Relaxed structures from a DFT study of the (32-53) twin boundary in hcp Zr

They can include metastable forms and reference structures, such as a clean host or a free molecule. Learned potentials proposed many of the starting structures, and made any amorphous part.

One form of the boundary (Zr92), relaxed in r2SCAN:
92
Lattice="6.0905 0 0 0.039 12.7851 0 0 0 27.7497" pbc="T T T"
Zr 4.54 4.085 0.185
Zr 0.899 11.981 0.44
Zr 3.452 6.904 0.586
Zr 0.424 6.35 0.836
Zr 3.087 1.443 1.081
Zr 5.62 9.301 1.282
Zr 0.08 2 1.891
Zr 2.632 9.664 1.917
Zr 2.321 4.235 2.499
Zr 4.764 12.059 2.697
Zr 5.411 4.715 3.433
Zr 4.414 7.532 3.436
Zr 1.776 12.619 3.447
Zr 1.455 6.984 3.56
Zr 3.964 2.086 4.189
Zr 0.714 9.884 4.219
Zr 1.045 2.515 5.023
Zr 3.866 10.255 5.013
Zr 2.923 4.947 5.58
Zr 5.638 0.008 5.854
Zr 5.753 7.809 5.992
Zr 2.708 7.809 6.324
Zr 2.593 0.008 6.462
Zr 5.968 4.947 6.736
Zr 4.09 2.515 7.292
Zr 0.821 10.255 7.303
Zr 0.919 2.086 8.126
Zr 3.76 9.884 8.097
Zr 4.5 6.984 8.756
Zr 2.366 4.715 8.883
Zr 1.368 7.532 8.879
Zr 4.821 12.619 8.868
Zr 1.719 12.059 9.619
Zr 5.366 4.235 9.817
Zr 3.126 2 10.424
Zr 5.677 9.664 10.399
Zr 2.575 9.301 11.033
Zr 0.042 1.443 11.235
Zr 3.469 6.35 11.479
Zr 0.407 6.904 11.729
Zr 3.945 11.981 11.876
Zr 1.495 4.085 12.13
Zr 0.843 11.427 12.691
Zr 4.495 3.681 12.838
Zr 4.68 9.104 13.352
Zr 2.242 1.358 13.5
Zr 1.589 8.7 14.06
Zr 5.23 0.805 14.314
Zr 2.677 5.881 14.461
Zr 5.705 6.435 14.711
Zr 3.042 11.342 14.956
Zr 0.51 3.484 15.157
Zr 3.498 3.121 15.792
Zr 6.049 10.785 15.766
Zr 3.809 8.55 16.374
Zr 1.366 0.726 16.572
Zr 4.354 0.167 17.322
Zr 1.716 5.254 17.311
Zr 0.718 8.07 17.308
Zr 4.675 5.801 17.435
Zr 5.415 2.901 18.094
Zr 2.165 10.7 18.064
Zr 2.263 2.53 18.888
Zr 5.085 10.27 18.898
Zr 3.207 7.838 19.454
Zr 0.491 12.777 19.729
Zr 0.376 4.976 19.867
Zr 3.422 4.976 20.199
Zr 3.536 12.777 20.337
Zr 0.161 7.838 20.611
Zr 5.308 2.53 21.178
Zr 2.04 10.27 21.167
Zr 2.37 2.901 21.971
Zr 5.21 10.7 22.001
Zr 1.63 5.801 22.631
Zr 1.308 0.167 22.743
Zr 4.761 5.254 22.754
Zr 3.764 8.07 22.758
Zr 4.411 0.726 23.493
Zr 0.763 8.55 23.692
Zr 0.452 3.121 24.274
Zr 3.004 10.785 24.299
Zr 3.555 3.484 24.908
Zr 6.087 11.342 25.109
Zr 2.66 6.435 25.354
Zr 5.722 5.881 25.604
Zr 2.185 0.805 25.751
Zr 4.634 8.7 26.005
Zr 5.287 1.358 26.566
Zr 1.635 9.104 26.713
Zr 1.449 3.681 27.227
Zr 3.888 11.427 27.374

One form of the boundary (Zr88), relaxed in r2SCAN:
88
Lattice="6.0905 0 0 0.039 12.7851 0 0 0 26.5612" pbc="T T T"
Zr 0.029 6.132 0.381
Zr 0.415 11.607 0.416
Zr 2.669 1.179 1.005
Zr 3.055 6.653 1.04
Zr 5.192 8.889 1.623
Zr 5.692 1.791 1.717
Zr 2.124 9.549 2.099
Zr 1.817 4.053 2.253
Zr 4.397 11.855 2.685
Zr 4.831 4.691 2.918
Zr 1.381 12.399 3.302
Zr 1.001 6.916 3.518
Zr 3.497 2.013 3.979
Zr 4.03 7.419 4.391
Zr 6.076 9.657 4.578
Zr 0.454 2.61 4.666
Zr 2.855 10.196 4.87
Zr 2.653 4.891 5.371
Zr 5.548 12.612 5.491
Zr 5.761 5.311 6.091
Zr 2.547 0.284 6.265
Zr 1.498 7.646 6.726
Zr 4.338 2.85 7.072
Zr 4.355 10.548 7.21
Zr 1.31 10.548 7.492
Zr 1.293 2.85 7.63
Zr 4.543 7.646 7.975
Zr 5.592 0.284 8.437
Zr 2.716 5.311 8.611
Zr 2.503 12.612 9.211
Zr 5.698 4.891 9.331
Zr 5.901 10.196 9.831
Zr 3.499 2.61 10.036
Zr 3.031 9.657 10.124
Zr 0.985 7.419 10.311
Zr 0.452 2.013 10.722
Zr 4.047 6.916 11.184
Zr 4.426 12.399 11.4
Zr 1.785 4.691 11.784
Zr 1.352 11.855 12.016
Zr 4.862 4.053 12.448
Zr 5.169 9.549 12.603
Zr 2.646 1.791 12.984
Zr 2.146 8.889 13.079
Zr 5.714 1.179 13.697
Zr 6.1 6.653 13.662
Zr 3.075 6.132 14.32
Zr 3.461 11.607 14.286
Zr 0.938 3.896 14.903
Zr 0.438 10.994 14.998
Zr 4.006 3.236 15.379
Zr 4.312 8.732 15.534
Zr 1.732 0.93 15.966
Zr 1.299 8.095 16.198
Zr 4.749 0.386 16.582
Zr 5.128 5.869 16.799
Zr 2.632 10.772 17.26
Zr 2.099 5.366 17.671
Zr 0.054 3.128 17.858
Zr 5.675 10.175 17.946
Zr 3.274 2.589 18.151
Zr 3.476 7.894 18.652
Zr 0.582 0.173 18.771
Zr 0.368 7.474 19.372
Zr 3.583 12.501 19.546
Zr 4.632 5.139 20.007
Zr 1.792 9.935 20.352
Zr 1.774 2.237 20.49
Zr 4.82 2.237 20.773
Zr 4.837 9.935 20.911
Zr 1.586 5.139 21.256
Zr 0.537 12.501 21.717
Zr 3.413 7.474 21.891
Zr 3.627 0.173 22.492
Zr 0.431 7.894 22.611
Zr 0.229 2.589 23.112
Zr 2.63 10.175 23.317
Zr 3.099 3.128 23.404
Zr 5.144 5.366 23.591
Zr 5.678 10.772 24.003
Zr 2.083 5.869 24.464
Zr 1.703 0.386 24.681
Zr 4.344 8.095 25.065
Zr 4.778 0.93 25.297
Zr 1.267 8.732 25.729
Zr 0.96 3.236 25.884
Zr 3.483 10.994 26.265
Zr 3.983 3.896 26.36

One form of the boundary (Zr90), relaxed in r2SCAN:
90
Lattice="6.0905 0 0 0.039 12.7851 0 0 0 27.2282" pbc="T T T"
Zr 1.648 10.587 0.002
Zr 4.19 5.561 0.349
Zr 3.854 0.028 0.449
Zr 0.298 7.89 0.862
Zr 0.771 0.569 0.986
Zr 2.863 2.889 1.518
Zr 3.319 8.497 1.673
Zr 5.925 3.505 2.013
Zr 5.561 10.676 2.276
Zr 2.012 5.844 2.611
Zr 2.522 11.399 3.034
Zr 5.048 6.492 3.283
Zr 4.75 0.841 3.358
Zr 1.253 8.717 4.069
Zr 1.778 1.365 4.203
Zr 3.856 3.877 4.355
Zr 0.754 4.194 4.815
Zr 4.346 9.162 4.887
Zr 0.112 11.562 5.265
Zr 2.832 6.463 5.75
Zr 5.261 1.476 6.044
Zr 5.741 6.746 6.236
Zr 3.036 11.918 6.172
Zr 2.546 3.262 6.868
Zr 0.957 9.296 7.157
Zr 5.655 3.82 7.697
Zr 3.807 8.63 7.914
Zr 1.193 0.863 8.346
Zr 1.416 6.276 8.566
Zr 5.149 11.314 8.584
Zr 4.242 1.313 8.683
Zr 4.39 5.98 9.245
Zr 2.096 10.931 9.643
Zr 2.374 3.478 9.828
Zr 5.937 8.66 10.162
Zr 5.41 3.032 10.727
Zr 2.827 8.017 10.919
Zr 3.058 0.752 11.222
Zr 0.091 0.086 11.307
Zr 0.574 5.766 11.488
Zr 4.174 10.641 12.083
Zr 3.579 5.098 12.276
Zr 1.127 10.104 12.704
Zr 1.431 2.763 12.908
Zr 4.991 7.792 13.205
Zr 4.481 2.198 13.616
Zr 1.939 7.224 13.963
Zr 2.275 12.757 14.063
Zr 5.831 4.895 14.476
Zr 5.358 12.216 14.6
Zr 3.266 9.896 15.132
Zr 2.811 4.288 15.287
Zr 0.205 9.28 15.627
Zr 0.568 2.109 15.89
Zr 4.117 6.941 16.225
Zr 3.607 1.386 16.648
Zr 1.082 6.293 16.897
Zr 1.38 11.944 16.972
Zr 4.877 4.068 17.683
Zr 4.351 11.42 17.817
Zr 2.273 8.908 17.969
Zr 5.375 8.591 18.429
Zr 1.783 3.623 18.501
Zr 6.018 1.223 18.879
Zr 3.297 6.322 19.364
Zr 0.868 11.309 19.658
Zr 3.094 0.867 19.786
Zr 0.389 6.039 19.85
Zr 3.583 9.523 20.482
Zr 5.172 3.489 20.772
Zr 0.475 8.965 21.311
Zr 2.322 4.155 21.528
Zr 4.937 11.922 21.96
Zr 0.981 1.471 22.198
Zr 4.713 6.509 22.18
Zr 1.887 11.472 22.297
Zr 1.74 6.806 22.859
Zr 4.034 1.854 23.257
Zr 3.756 9.307 23.442
Zr 0.192 4.125 23.776
Zr 0.719 9.753 24.341
Zr 3.302 4.768 24.533
Zr 3.071 12.034 24.836
Zr 6.038 12.7 24.921
Zr 5.556 7.019 25.102
Zr 1.956 2.145 25.697
Zr 2.55 7.687 25.89
Zr 5.003 2.681 26.318
Zr 4.698 10.023 26.522
Zr 1.138 4.993 26.819

One form of the boundary (Zr94), relaxed in r2SCAN:
94
Lattice="6.0905 0 0 0.039 12.7851 0 0 0 28.447" pbc="T T T"
Zr 0.682 11.546 0.405
Zr 0.294 6.027 0.623
Zr 2.844 1.057 0.952
Zr 3.319 6.611 1.255
Zr 5.579 8.899 1.641
Zr 5.902 1.66 1.747
Zr 2.476 9.456 2.214
Zr 2.012 3.871 2.281
Zr 4.621 11.79 2.747
Zr 5.063 4.472 3.032
Zr 1.561 12.393 3.419
Zr 1.144 6.776 3.574
Zr 3.701 1.77 4.069
Zr 4.215 7.451 4.069
Zr 0.294 9.799 4.559
Zr 0.659 2.475 4.901
Zr 3.275 10.411 5.169
Zr 2.932 4.647 5.284
Zr 5.558 12.564 5.868
Zr 6.09 5.296 6.176
Zr 2.127 7.799 6.367
Zr 2.474 0.291 6.71
Zr 5.138 8.207 6.761
Zr 4.39 2.628 7.15
Zr 1.149 10.422 7.809
Zr 3.506 5.371 7.956
Zr 1.264 3.054 8.063
Zr 4.078 10.777 8.111
Zr 0.841 7.191 8.805
Zr 5.491 0.412 9.009
Zr 3.965 7.774 9.575
Zr 2.205 12.574 9.855
Zr 5.574 4.794 10.237
Zr 3.447 2.475 10.45
Zr 5.767 10.283 10.525
Zr 2.549 5.249 10.601
Zr 2.684 9.901 11.176
Zr 0.37 2.061 11.549
Zr 0.628 7.456 11.753
Zr 4.233 12.587 12.119
Zr 3.7 6.991 12.614
Zr 1.115 11.944 12.888
Zr 1.351 4.736 13.101
Zr 4.481 4.03 13.178
Zr 4.974 9.705 13.459
Zr 2.419 1.796 13.953
Zr 1.905 9.045 14.203
Zr 5.447 1.239 14.628
Zr 5.836 6.758 14.846
Zr 3.285 11.728 15.175
Zr 2.811 6.175 15.478
Zr 0.55 3.886 15.865
Zr 0.228 11.125 15.97
Zr 3.653 3.329 16.437
Zr 4.117 8.914 16.504
Zr 1.509 0.995 16.971
Zr 1.066 8.314 17.255
Zr 4.569 0.392 17.643
Zr 4.985 6.01 17.797
Zr 1.915 5.334 18.293
Zr 2.428 11.016 18.292
Zr 5.835 2.986 18.782
Zr 5.471 10.31 19.125
Zr 2.854 2.375 19.392
Zr 3.197 8.138 19.507
Zr 0.572 0.222 20.092
Zr 0.039 7.489 20.4
Zr 4.003 4.987 20.59
Zr 3.655 12.494 20.934
Zr 0.992 4.578 20.985
Zr 1.74 10.157 21.374
Zr 4.98 2.363 22.033
Zr 2.623 7.414 22.179
Zr 2.052 2.008 22.335
Zr 4.866 9.731 22.286
Zr 5.288 5.594 23.029
Zr 0.639 12.373 23.232
Zr 2.164 5.011 23.799
Zr 3.924 0.211 24.079
Zr 0.555 7.991 24.46
Zr 0.362 2.502 24.748
Zr 2.683 10.31 24.674
Zr 3.581 7.537 24.824
Zr 3.446 2.884 25.399
Zr 5.76 10.724 25.773
Zr 5.502 5.329 25.976
Zr 1.897 0.198 26.343
Zr 2.43 5.794 26.838
Zr 5.014 0.841 27.112
Zr 4.778 8.049 27.325
Zr 1.648 8.755 27.401
Zr 1.155 3.08 27.683
Zr 3.711 10.989 28.176
Zr 4.224 3.74 28.427

The cleaved cell (Zr88, net moment 4 μB), relaxed in r2SCAN:
88
Lattice="6.0905 0 0 0.039 12.7851 0 0 0 39.5612" pbc="T T F"
Zr 6.066 10.42 6.524
Zr 2.969 9.561 7.143
Zr 0.623 1.563 7.526
Zr 0.737 7.492 7.531
Zr 4.326 12.331 8.002
Zr 3.741 6.89 8.213
Zr 1.612 4.524 8.791
Zr 1.265 11.782 8.838
Zr 4.799 3.891 9.14
Zr 5.201 9.474 9.283
Zr 2.626 1.672 9.745
Zr 2.139 8.825 10.027
Zr 5.708 1.123 10.362
Zr 6.047 6.56 10.422
Zr 3.513 11.566 10.974
Zr 3.033 6.006 11.124
Zr 0.842 3.88 11.769
Zr 0.419 10.913 11.804
Zr 3.941 3.154 12.08
Zr 4.315 8.652 12.312
Zr 1.701 0.851 12.691
Zr 1.263 7.976 13.028
Zr 4.711 0.316 13.315
Zr 5.074 5.798 13.645
Zr 2.634 10.693 13.992
Zr 2.034 5.291 14.543
Zr 6.075 3.007 14.606
Zr 5.667 10.124 14.733
Zr 3.212 2.517 14.886
Zr 3.445 7.868 15.429
Zr 0.611 0.105 15.517
Zr 0.319 7.443 16.202
Zr 3.622 12.436 16.284
Zr 4.589 5.063 16.755
Zr 1.764 9.921 17.151
Zr 1.721 2.176 17.258
Zr 4.757 2.179 17.556
Zr 4.795 9.863 17.697
Zr 1.544 5.078 18.045
Zr 0.377 12.429 18.5
Zr 3.385 7.419 18.638
Zr 3.43 0.112 19.193
Zr 0.428 7.865 19.427
Zr 0.186 2.496 19.877
Zr 2.662 10.134 20.13
Zr 3.041 3.051 20.166
Zr 5.111 5.288 20.314
Zr 5.697 10.703 20.859
Zr 2.054 5.792 21.22
Zr 1.662 0.313 21.497
Zr 4.337 8.024 21.794
Zr 4.723 0.805 22
Zr 1.292 8.659 22.539
Zr 0.873 3.126 22.643
Zr 3.904 3.811 23.045
Zr 3.458 10.93 23.11
Zr 6.065 6.04 23.636
Zr 0.405 11.574 23.843
Zr 3.014 6.619 24.334
Zr 2.631 1.073 24.378
Zr 5.203 8.877 24.856
Zr 5.635 1.657 25.024
Zr 1.775 3.946 25.512
Zr 2.151 9.479 25.614
Zr 4.78 4.527 26.142
Zr 4.344 11.734 26.152
Zr 0.84 6.815 26.687
Zr 1.296 12.35 26.799
Zr 3.45 1.841 27.371
Zr 3.873 7.447 27.352
Zr 0.421 2.503 27.935
Zr 6.061 9.648 27.968
Zr 2.618 4.8 28.508
Zr 3.015 10.349 28.708
Zr 5.612 5.409 29.167
Zr 5.297 12.556 29.172
Zr 1.689 7.647 29.739
Zr 2.22 0.353 29.902
Zr 4.402 2.717 30.267
Zr 4.724 8.118 30.423
Zr 1.339 3.205 30.807
Zr 0.735 10.41 30.927
Zr 3.444 5.358 31.621
Zr 3.859 11.176 31.567
Zr 6.005 0.635 32.041
Zr 0.272 6.194 32.002
Zr 2.98 1.551 32.643
Zr 5.51 3.384 33.038

The cleaved cell (Zr88, net moment 4 μB), relaxed in r2SCAN:
88
Lattice="6.0905 0 0 0.039 12.7851 0 0 0 39.5612" pbc="T T F"
Zr 4.375 3.617 6.542
Zr 1.316 2.698 7.074
Zr 5.12 0.667 7.435
Zr 5.024 7.466 7.688
Zr 2.609 5.463 8.118
Zr 2.082 12.75 8.167
Zr 5.955 10.394 8.678
Zr 5.662 4.913 8.885
Zr 3.037 9.736 9.229
Zr 3.497 2.597 9.259
Zr 0.462 1.952 9.896
Zr 0.929 7.543 9.93
Zr 4.393 12.462 10.295
Zr 3.984 6.943 10.536
Zr 1.357 11.794 11.034
Zr 1.811 4.662 11.129
Zr 5.194 9.647 11.61
Zr 4.846 4.024 11.783
Zr 2.611 1.75 12.21
Zr 2.187 8.977 12.385
Zr 5.682 1.124 12.84
Zr 6.104 6.722 12.913
Zr 3.499 11.656 13.397
Zr 3.057 6.157 13.619
Zr 0.473 11.031 14.139
Zr 0.939 3.887 14.164
Zr 3.998 3.207 14.605
Zr 4.379 8.778 14.678
Zr 1.738 0.95 15.176
Zr 1.331 8.119 15.462
Zr 4.766 0.376 15.768
Zr 5.153 5.887 16.017
Zr 2.649 10.804 16.406
Zr 2.119 5.37 16.919
Zr 0.062 3.137 17.098
Zr 5.686 10.218 17.137
Zr 3.285 2.593 17.372
Zr 3.529 7.925 17.83
Zr 0.613 0.184 17.982
Zr 0.406 7.502 18.591
Zr 3.62 12.509 18.737
Zr 4.651 5.159 19.208
Zr 1.828 9.969 19.522
Zr 1.797 2.243 19.708
Zr 4.845 2.251 19.989
Zr 4.873 9.962 20.129
Zr 1.601 5.134 20.471
Zr 0.585 12.515 20.943
Zr 3.418 7.504 21.061
Zr 3.683 0.16 21.711
Zr 0.455 7.898 21.799
Zr 0.233 2.625 22.334
Zr 2.629 10.197 22.515
Zr 3.098 3.101 22.6
Zr 5.12 5.37 22.746
Zr 5.688 10.781 23.239
Zr 2.067 5.864 23.63
Zr 1.725 0.379 23.903
Zr 4.365 8.085 24.198
Zr 4.799 0.934 24.521
Zr 1.315 8.731 24.947
Zr 0.971 3.214 25.119
Zr 3.98 3.87 25.517
Zr 3.523 11.019 25.489
Zr 6.093 6.099 26.093
Zr 0.473 11.627 26.26
Zr 3.037 6.645 26.703
Zr 2.646 1.165 26.831
Zr 5.208 8.928 27.26
Zr 5.648 1.784 27.48
Zr 2.193 9.565 27.912
Zr 1.814 3.974 28.059
Zr 4.407 11.868 28.514
Zr 4.819 4.639 28.677
Zr 0.965 6.879 29.126
Zr 1.325 12.505 29.258
Zr 4.007 7.434 29.819
Zr 3.488 1.952 29.863
Zr 0.091 9.79 30.219
Zr 0.437 2.453 30.485
Zr 3.131 10.281 30.803
Zr 2.53 4.771 30.967
Zr 5.639 5.517 31.535
Zr 5.242 12.434 31.633
Zr 1.713 7.729 32.013
Zr 2.034 0.478 32.08
Zr 4.776 8.6 32.598
Zr 1.195 10.445 33.019
